Relaxed structures from a DFT study of one Na atom on free-standing monolayer 1H-MoS2 with two S vacancies, one in each face and as close as they can be

They can include metastable forms and reference structures, such as a clean host or a free molecule. Learned potentials proposed many of the starting structures, and made any amorphous part.

A slab (Mo27NaS52, net moment 1 μB), relaxed in r2SCAN+rVV10:
80
Lattice="14.2758 8.2421 0 -14.2758 8.2421 0 0 0 17" pbc="T T F"
S 1.521 2.647 5.924
S -4.745 2.742 5.934
S -1.539 2.682 5.918
S 4.731 2.735 5.921
S -6.357 5.498 5.924
S -3.167 5.479 5.925
S 0.003 5.484 5.924
S 3.162 5.466 5.923
S 6.351 5.492 5.925
S -7.981 8.247 5.922
S -4.77 8.244 5.925
S -1.589 8.241 5.922
S 1.591 8.24 5.921
S 4.768 8.239 5.925
S 7.976 8.245 5.928
S -11.256 8.251 5.926
S -6.35 10.989 5.923
S -3.159 11.007 5.921
S 0 10.996 5.919
S 3.159 11.005 5.918
S 6.342 10.991 5.925
S -4.724 13.748 5.928
S 4.727 13.75 5.922
S -1.513 13.81 5.931
S 1.526 13.803 5.912
S 11.252 8.259 5.951
Mo 1.371 0.835 7.477
Mo -1.378 0.915 7.483
Mo -3.153 3.647 7.481
Mo -0.001 3.644 7.484
Mo 3.145 3.623 7.477
Mo -6.352 3.668 7.481
Mo 6.332 3.655 7.475
Mo -7.958 6.416 7.476
Mo -4.761 6.407 7.478
Mo -1.584 6.405 7.478
Mo 1.587 6.403 7.477
Mo 4.755 6.398 7.476
Mo 7.953 6.409 7.479
Mo -9.585 9.158 7.474
Mo -6.371 9.155 7.475
Mo -3.174 9.167 7.476
Mo 0.002 9.16 7.474
Mo 3.174 9.166 7.474
Mo 6.364 9.155 7.478
Mo 9.572 9.159 7.481
Mo -4.751 11.911 7.477
Mo -1.562 11.927 7.475
Mo 1.569 11.927 7.473
Mo 4.744 11.914 7.475
Mo -3.116 14.659 7.483
Mo 3.118 14.668 7.474
Mo 0.04 14.787 7.474
S 1.531 2.645 9.033
S -1.53 2.687 9.049
S 4.734 2.734 9.028
S -4.758 2.751 9.024
S -6.361 5.506 9.03
S -3.167 5.486 9.034
S 0.006 5.493 9.034
S 3.163 5.466 9.03
S 6.349 5.49 9.028
S -11.254 8.248 9.023
S -7.982 8.248 9.027
S -4.771 8.247 9.027
S -1.588 8.245 9.029
S 1.591 8.243 9.028
S 4.765 8.239 9.026
S 7.97 8.241 9.031
S 11.252 8.247 9.018
S -6.351 10.987 9.027
S -3.158 11.006 9.03
S 0.002 10.996 9.028
S 3.156 11.005 9.029
S 6.333 10.991 9.03
S -4.729 13.741 9.029
S -1.506 13.803 9.022
S 1.528 13.802 9.034
S 4.725 13.751 9.026
Na 11.07 10.047 11.088

A slab (Mo27NaS52, net moment 1 μB), relaxed in r2SCAN+rVV10:
80
Lattice="14.2758 8.2421 0 -14.2758 8.2421 0 0 0 17" pbc="T T F"
S -1.558 2.716 6.289
S 1.522 2.656 6.313
S -4.751 2.77 6.313
S 4.735 2.757 6.32
S -9.529 5.523 6.312
S -6.349 5.524 6.316
S -3.171 5.507 6.312
S -0.002 5.502 6.313
S 3.159 5.479 6.319
S 6.348 5.515 6.319
S 9.546 5.535 6.316
S -11.227 8.264 6.309
S -7.969 8.273 6.318
S -4.763 8.276 6.319
S -1.588 8.268 6.316
S 1.588 8.259 6.316
S 4.762 8.255 6.319
S 7.963 8.27 6.316
S 11.209 8.287 6.311
S -6.345 11.018 6.319
S -3.149 11.042 6.317
S 0.003 11.023 6.314
S 3.163 11.02 6.313
S 6.345 11.01 6.315
S 1.555 13.816 6.288
S -1.509 13.851 6.315
Mo -1.434 0.932 7.834
Mo 0.085 14.824 7.838
Mo 1.401 0.815 7.857
Mo -0.012 3.649 7.861
Mo 3.141 3.635 7.872
Mo -6.343 3.688 7.869
Mo -3.162 3.668 7.864
Mo 6.335 3.681 7.873
Mo -11.137 6.441 7.862
Mo -7.946 6.438 7.869
Mo -4.756 6.434 7.87
Mo -1.587 6.426 7.867
Mo 1.581 6.417 7.869
Mo 4.751 6.416 7.872
Mo 7.95 6.438 7.869
Mo 11.155 6.467 7.859
Mo -9.574 9.179 7.872
Mo -6.362 9.184 7.872
Mo -3.168 9.199 7.871
Mo 0.002 9.184 7.869
Mo 3.173 9.183 7.87
Mo 6.359 9.176 7.87
Mo 9.561 9.192 7.866
Mo -4.745 11.945 7.869
Mo 1.576 11.95 7.865
Mo 4.752 11.932 7.868
Mo -1.553 11.967 7.868
S 1.511 2.647 9.416
S -1.551 2.695 9.42
S -4.749 2.77 9.42
S 4.736 2.757 9.425
S -9.534 5.525 9.419
S -6.349 5.523 9.422
S -3.168 5.503 9.422
S -0.003 5.496 9.418
S 3.156 5.481 9.423
S 6.35 5.517 9.423
S 9.553 5.54 9.415
S -11.239 8.258 9.42
S -7.968 8.27 9.423
S -4.762 8.274 9.421
S -1.587 8.266 9.422
S 1.587 8.258 9.422
S 4.762 8.257 9.422
S 7.966 8.271 9.421
S 11.235 8.293 9.401
S -6.342 11.019 9.423
S -3.149 11.044 9.422
S 0.005 11.024 9.421
S 3.162 11.024 9.422
S 6.344 11.012 9.422
S 1.543 13.831 9.424
S -1.494 13.87 9.401
Na 14.129 8.199 10.712
